Relaxed surfaces of MnCuRh4Ba4 (P2/m)

Miller indices refer to the conventional cell with roughly a = 7.7 Å, b = 4.4 Å, c = 9.1 Å, beta = 90.4°. A slab's termination, or an adsorbate's site, needn't be the most stable one. Unless it was free, the lattice is the bulk crystal's, which may come from another functional.

A (001) slab (16 Ba, 4 Cu, 4 Mn and 16 Rh atoms, net moment 1.8 μB), relaxed in r2SCAN+rVV10:
40
Lattice="7.6696 0 0 0 8.8495 0 0 0 29.942" pbc="T T F"
Ba 2.63 0 7.992
Ba 6.383 2.211 7.963
Ba 2.629 4.425 7.989
Ba 6.383 6.638 7.963
Rh 1.307 2.21 9.942
Rh 5.156 4.425 9.941
Rh 1.307 6.639 9.942
Rh 5.157 0 9.955
Mn 0.036 0 10.406
Cu 3.868 2.213 10.406
Mn 0.034 4.425 10.396
Cu 3.868 6.637 10.406
Rh 2.585 0 10.807
Rh 6.428 2.211 10.809
Rh 2.585 4.425 10.803
Rh 6.428 6.639 10.809
Ba 5.099 0 12.862
Ba 1.349 2.219 12.889
Ba 5.113 4.425 12.856
Ba 1.349 6.631 12.889
Ba 2.693 0 17.08
Ba 6.443 2.219 17.053
Ba 2.679 4.425 17.086
Ba 6.443 6.631 17.053
Rh 5.207 0 19.135
Rh 1.364 2.211 19.133
Rh 5.207 4.425 19.139
Rh 1.364 6.639 19.133
Mn 0.087 0 19.536
Cu 3.924 2.213 19.536
Mn 0.088 4.425 19.546
Cu 3.924 6.637 19.536
Rh 2.635 0 19.987
Rh 6.485 2.21 20
Rh 2.636 4.425 20.001
Rh 6.485 6.639 20
Ba 5.162 0 21.95
Ba 1.409 2.211 21.979
Ba 5.163 4.425 21.953
Ba 1.409 6.638 21.979
